Relaxed structures from a DFT study of WF6 adsorbed on amorphous InGaZnO4 with 6.9 OH per nm²

They can include metastable forms and reference structures, such as a clean host or a free molecule. Learned potentials proposed many of the starting structures, and made any amorphous part.

A slab (F6Ga12H14In12O55WZn12), relaxed in r2SCAN+rVV10 with the first 49 atoms held:
112
Lattice="10.829 0 0 0.3179 10.7511 0 0 0 33" pbc="T T F"
H 6.159 1.301 5.038
H 9.985 6.903 5
O 6.706 1.677 5.732
H 1.831 8.44 5.737
O 10.09 6.826 5.95
H 6.772 5.285 6.134
O 8.868 9.608 6.05
O 2.513 8.651 6.381
H 3.297 10.146 6.561
Zn 3.717 7.121 6.902
Zn 6.086 3.032 7.03
O 6.423 4.947 6.963
O 2.601 5.678 7.016
In 7.698 0.346 7.124
Zn 0.766 6.134 7.088
Ga 9.493 8.29 7.071
O 3.888 10.652 7.162
O 5.386 7.717 7.442
O 4.489 2.702 8.114
O 0.259 7.92 8.051
O 1.716 3.176 8.243
Zn 1.709 9.127 8.236
Ga 4.83 9.322 8.173
O 7.258 2.042 8.269
In 2.622 1.39 8.402
H 9.552 5.044 8.396
O 10.501 5.272 8.447
O 8.415 7.617 8.45
O 6.345 10.305 8.376
In 3.377 4.463 8.578
In 6.727 6.307 8.645
O 9.246 10.389 8.787
O 0.994 0.127 8.881
O 3.435 8.629 9.243
In 5.629 1.426 9.6
O 8.09 4.944 9.619
O 4.987 5.459 9.582
Ga 10.218 0.599 9.681
O 9.913 2.411 9.734
Zn 8.079 2.971 9.749
In 10.23 7.105 9.838
In 7.68 9.351 9.783
In 0.573 3.853 9.89
O 3.678 0.929 10.12
O 2.184 5.177 10.183
Zn 4.381 7.154 10.381
O 6.287 7.765 10.385
O 6.467 2.804 10.964
Zn 2.419 8.977 10.968
O 0.571 8.493 10.909
O 6.583 0.091 10.965
O 1.538 2.362 11.245
O 10.411 5.527 11.21
Zn 5.69 4.597 11.269
Ga 8.682 4.979 11.433
O 8.785 8.316 11.356
O 10.007 0.344 11.537
Ga 2.915 1.225 11.835
O 3.264 7.338 11.879
Ga 10.237 9.327 12.069
O 8.904 3.292 12.175
O 7.165 5.704 12.185
Ga 7.171 7.553 12.169
In 2.272 5.442 12.267
O 2.949 10.179 12.325
In 6.495 1.303 12.573
In 10.75 2.186 12.564
O 4.234 4.641 12.596
O 4.396 1.703 12.895
Zn 4.056 8.616 13.108
O 5.914 8.621 13.096
O 1.007 4.08 13.552
Ga 4.727 3.331 13.739
O 1.472 1.307 13.778
O 1.269 6.647 13.775
O 10.678 9.627 13.851
O 7.388 0.069 13.988
O 6.56 2.98 13.993
Ga 8.352 3.398 13.974
O 8.184 7.823 13.984
Zn 1.824 10.19 14.024
H 1.876 7.263 14.242
O 9.137 4.982 14.416
Ga 7.021 9.197 14.433
O 9.611 2.133 14.456
Zn 9.177 0.328 14.643
Ga 0.174 5.405 14.71
O 2.891 8.64 14.662
In 1.634 2.726 15.215
Ga 8.424 6.484 15.238
O 3.689 3.445 15.28
Zn 10.658 8.529 15.45
H 3.223 8.764 15.561
O 10.182 6.802 15.827
H 4.147 3.167 16.082
O 0.932 4.449 16.183
F 2.706 1.053 16.329
O 7.034 6.04 16.261
O 6.797 9.129 16.255
O 1.131 9.817 16.258
O 9.26 9.988 16.426
H 6.624 6.827 16.635
H 6.05 9.615 16.624
H 8.301 9.735 16.607
F 0.522 1.629 16.765
H 0.439 4.423 17.009
H 9.706 10.345 17.234
F 3.484 9.835 17.407
W 1.507 0.021 17.593
F 10.539 0.106 18.327
F 2.073 1.357 18.785
F 1.821 9.543 18.979

A slab (F6Ga12H14In12O55WZn12), relaxed in r2SCAN+rVV10 with the first 49 atoms held:
112
Lattice="10.829 0 0 0.3179 10.7511 0 0 0 33" pbc="T T F"
H 6.159 1.301 5.038
H 9.985 6.903 5
O 6.706 1.677 5.732
H 1.831 8.44 5.737
O 10.09 6.826 5.95
H 6.772 5.285 6.134
O 8.868 9.608 6.05
O 2.513 8.651 6.381
H 3.297 10.146 6.561
Zn 3.717 7.121 6.902
Zn 6.086 3.032 7.03
O 6.423 4.947 6.963
O 2.601 5.678 7.016
In 7.698 0.346 7.124
Zn 0.766 6.134 7.088
Ga 9.493 8.29 7.071
O 3.888 10.652 7.162
O 5.386 7.717 7.442
O 4.489 2.702 8.114
O 0.259 7.92 8.051
O 1.716 3.176 8.243
Zn 1.709 9.127 8.236
Ga 4.83 9.322 8.173
O 7.258 2.042 8.269
In 2.622 1.39 8.402
H 9.552 5.044 8.396
O 10.501 5.272 8.447
O 8.415 7.617 8.45
O 6.345 10.305 8.376
In 3.377 4.463 8.578
In 6.727 6.307 8.645
O 9.246 10.389 8.787
O 0.994 0.127 8.881
O 3.435 8.629 9.243
In 5.629 1.426 9.6
O 8.09 4.944 9.619
O 4.987 5.459 9.582
Ga 10.218 0.599 9.681
O 9.913 2.411 9.734
Zn 8.079 2.971 9.749
In 10.23 7.105 9.838
In 7.68 9.351 9.783
In 0.573 3.853 9.89
O 3.678 0.929 10.12
O 2.184 5.177 10.183
Zn 4.381 7.154 10.381
O 6.287 7.765 10.385
O 6.467 2.804 10.964
Zn 2.419 8.977 10.968
O 0.589 8.488 10.897
O 6.574 0.086 10.961
O 1.521 2.356 11.197
O 10.404 5.508 11.193
Zn 5.686 4.597 11.265
O 8.816 8.312 11.326
Ga 8.679 4.963 11.434
O 10.041 0.319 11.555
Ga 2.912 1.272 11.832
O 3.295 7.385 11.905
Ga 10.268 9.286 12.098
O 8.905 3.26 12.172
In 2.264 5.505 12.238
O 7.157 5.684 12.166
Ga 7.2 7.543 12.172
O 2.924 10.211 12.351
In 10.734 2.19 12.526
In 6.484 1.256 12.588
O 4.219 4.657 12.612
O 4.395 1.727 12.89
Zn 4.13 8.77 13.029
O 5.955 8.609 13.083
O 0.954 4.161 13.476
O 1.061 6.736 13.563
O 1.567 1.47 13.709
Ga 4.778 3.343 13.724
O 8.193 7.786 13.893
O 10.757 9.575 13.883
Zn 1.721 10.351 13.942
O 7.347 0.026 14.02
O 6.575 2.94 13.975
Ga 8.343 3.377 13.965
H 1.623 7.368 14.039
O 9.106 4.964 14.365
O 9.583 2.082 14.479
F 2.76 8.512 14.537
Ga 7.003 9.139 14.505
Ga 10.915 5.521 14.623
Zn 9.102 0.234 14.704
In 1.73 2.97 15.068
Ga 8.295 6.461 15.178
F 4.676 9.659 15.201
O 3.801 3.345 15.336
Zn 10.539 8.533 15.623
O 10.026 6.769 15.814
H 10.396 2.071 15.881
H 3.983 4.114 15.893
O 6.809 5.773 15.909
O 1.174 4.777 16.022
O 2.347 10.534 15.988
H 6.286 6.469 16.32
O 7.233 8.813 16.279
F 4.077 7.444 16.414
O 9.916 10.179 16.412
O 0.351 2.058 16.523
F 1.584 8.117 16.508
W 3.277 9.159 16.54
H 0.5 1.118 16.718
H 6.524 9.159 16.834
H 0.826 4.886 16.913
H 9.109 9.966 16.901
F 4.701 9.918 17.503
F 2.714 9.088 18.304

A slab (F6Ga12H14In12O55WZn12), relaxed in r2SCAN+rVV10 with the first 49 atoms held:
112
Lattice="10.829 0 0 0.3179 10.7511 0 0 0 33" pbc="T T F"
H 6.159 1.301 5.038
H 9.985 6.903 5
O 6.706 1.677 5.732
H 1.831 8.44 5.737
O 10.09 6.826 5.95
H 6.772 5.285 6.134
O 8.868 9.608 6.05
O 2.513 8.651 6.381
H 3.297 10.146 6.561
Zn 3.717 7.121 6.902
Zn 6.086 3.032 7.03
O 6.423 4.947 6.963
O 2.601 5.678 7.016
In 7.698 0.346 7.124
Zn 0.766 6.134 7.088
Ga 9.493 8.29 7.071
O 3.888 10.652 7.162
O 5.386 7.717 7.442
O 4.489 2.702 8.114
O 0.259 7.92 8.051
O 1.716 3.176 8.243
Zn 1.709 9.127 8.236
Ga 4.83 9.322 8.173
O 7.258 2.042 8.269
In 2.622 1.39 8.402
H 9.552 5.044 8.396
O 10.501 5.272 8.447
O 8.415 7.617 8.45
O 6.345 10.305 8.376
In 3.377 4.463 8.578
In 6.727 6.307 8.645
O 9.246 10.389 8.787
O 0.994 0.127 8.881
O 3.435 8.629 9.243
In 5.629 1.426 9.6
O 8.09 4.944 9.619
O 4.987 5.459 9.582
Ga 10.218 0.599 9.681
O 9.913 2.411 9.734
Zn 8.079 2.971 9.749
In 10.23 7.105 9.838
In 7.68 9.351 9.783
In 0.573 3.853 9.89
O 3.678 0.929 10.12
O 2.184 5.177 10.183
Zn 4.381 7.154 10.381
O 6.287 7.765 10.385
O 6.467 2.804 10.964
Zn 2.419 8.977 10.968
O 0.562 8.515 10.88
O 6.566 0.071 10.972
O 1.542 2.352 11.218
O 10.415 5.541 11.211
Zn 5.685 4.585 11.266
Ga 8.691 4.98 11.432
O 8.766 8.318 11.393
O 9.989 0.366 11.523
Ga 2.913 1.212 11.86
O 3.27 7.331 11.888
Ga 10.233 9.358 12.031
Ga 7.146 7.539 12.121
O 8.923 3.3 12.161
O 7.181 5.707 12.201
In 2.264 5.443 12.278
O 3.012 10.143 12.326
In 6.51 1.268 12.591
In 10.776 2.185 12.56
O 4.238 4.638 12.592
O 4.419 1.696 12.889
Zn 4.09 8.578 13.146
O 5.973 8.502 13.196
O 1.03 4.064 13.56
O 1.556 1.305 13.708
Ga 4.748 3.324 13.727
O 1.202 6.652 13.785
O 10.709 9.64 13.795
O 7.43 0.02 13.996
O 6.577 2.951 13.986
Ga 8.365 3.362 13.956
Zn 1.864 10.181 14.043
H 1.832 7.258 14.249
O 8.356 7.825 14.192
O 9.624 2.093 14.406
O 9.14 4.924 14.463
Ga 7.093 9.149 14.501
Zn 9.215 0.309 14.727
O 2.873 8.582 14.656
Ga 0.193 5.339 14.761
Zn 10.358 8.299 15.037
In 1.702 2.669 15.213
O 3.731 3.456 15.271
Ga 8.422 6.367 15.371
H 3.101 8.695 15.59
O 10.206 6.695 15.92
F 1.143 10.105 16.027
H 4.191 3.204 16.079
O 1.01 4.387 16.191
F 2.774 1.061 16.342
O 6.97 5.949 16.304
O 6.815 9.092 16.312
O 9.35 9.875 16.402
F 0.402 1.609 16.625
H 6.571 6.744 16.677
H 6.092 9.62 16.664
H 8.411 9.659 16.661
H 0.569 4.348 17.046
H 9.912 10.093 17.197
F 2.958 9.519 17.377
W 1.492 0.251 17.755
O 11.108 10.475 18.314
F 1.777 1.962 18.482
F 2.629 10.633 19.384

A slab (Ga12H14In12O55Zn12), relaxed in r2SCAN+rVV10 with the first 49 atoms held:
105
Lattice="10.829 0 0 0.3179 10.7511 0 0 0 29" pbc="T T F"
H 6.159 1.301 5.038
H 9.985 6.903 5
O 6.706 1.677 5.732
H 1.831 8.44 5.737
O 10.09 6.826 5.95
H 6.772 5.285 6.134
O 8.868 9.608 6.05
O 2.513 8.651 6.381
H 3.297 10.146 6.561
Zn 3.717 7.121 6.902
Zn 6.086 3.032 7.03
O 6.423 4.947 6.963
O 2.601 5.678 7.016
In 7.698 0.346 7.124
Zn 0.766 6.134 7.088
Ga 9.493 8.29 7.071
O 3.888 10.652 7.162
O 5.386 7.717 7.442
O 4.489 2.702 8.114
O 0.259 7.92 8.051
O 1.716 3.176 8.243
Zn 1.709 9.127 8.236
Ga 4.83 9.322 8.173
O 7.258 2.042 8.269
In 2.622 1.39 8.402
H 9.552 5.044 8.396
O 10.501 5.272 8.447
O 8.415 7.617 8.45
O 6.345 10.305 8.376
In 3.377 4.463 8.578
In 6.727 6.307 8.645
O 9.246 10.389 8.787
O 0.994 0.127 8.881
O 3.435 8.629 9.243
In 5.629 1.426 9.6
O 8.09 4.944 9.619
O 4.987 5.459 9.582
Ga 10.218 0.599 9.681
O 9.913 2.411 9.734
Zn 8.079 2.971 9.749
In 10.23 7.105 9.838
In 7.68 9.351 9.783
In 0.573 3.853 9.89
O 3.678 0.929 10.12
O 2.184 5.177 10.183
Zn 4.381 7.154 10.381
O 6.287 7.765 10.385
O 6.467 2.804 10.964
Zn 2.419 8.977 10.968
O 0.583 8.491 10.84
O 6.639 0.12 10.964
O 10.39 5.53 11.211
O 1.545 2.346 11.257
Zn 5.694 4.595 11.274
O 8.775 8.286 11.336
Ga 8.66 4.994 11.434
O 9.968 0.321 11.515
Ga 2.924 1.179 11.852
O 3.319 7.376 11.915
Ga 10.246 9.278 12.031
O 8.875 3.293 12.191
O 7.144 5.718 12.186
Ga 7.131 7.579 12.173
In 2.344 5.486 12.261
O 2.863 10.184 12.343
In 10.692 2.118 12.458
In 6.608 1.306 12.588
O 4.255 4.594 12.625
O 4.452 1.629 12.905
O 5.922 8.8 13.006
Zn 4.039 8.779 13.129
O 0.9 4.205 13.431
Ga 4.734 3.249 13.74
O 1.523 1.3 13.765
O 10.659 9.405 13.761
O 6.591 2.974 14.025
Ga 8.395 3.413 14.004
O 1.602 6.533 13.987
O 8.052 7.809 13.992
O 7.589 0.143 14.079
H 1.966 7.381 14.315
Zn 1.59 10.226 14.341
Ga 7.047 9.31 14.376
O 9.748 2.203 14.462
O 9.112 5.016 14.492
Ga 0.167 5.541 14.658
Zn 9.445 0.299 14.765
O 2.914 8.807 14.753
In 1.423 2.861 14.963
O 3.573 3.275 15.247
Ga 8.425 6.553 15.274
H 3.326 8.776 15.62
Zn 10.572 8.704 15.746
H 3.714 4.04 15.816
O 10.217 6.889 15.752
O 0.335 10.462 16.008
O 6.344 9.226 16.085
O 0.845 4.424 16.18
H 5.9 10.045 16.325
O 7.12 6.226 16.453
H 6.593 7.02 16.6
H 0.183 4.312 16.87
H 7.856 9.25 16.885
O 8.827 9.175 17.072
H 9.14 10.029 17.394
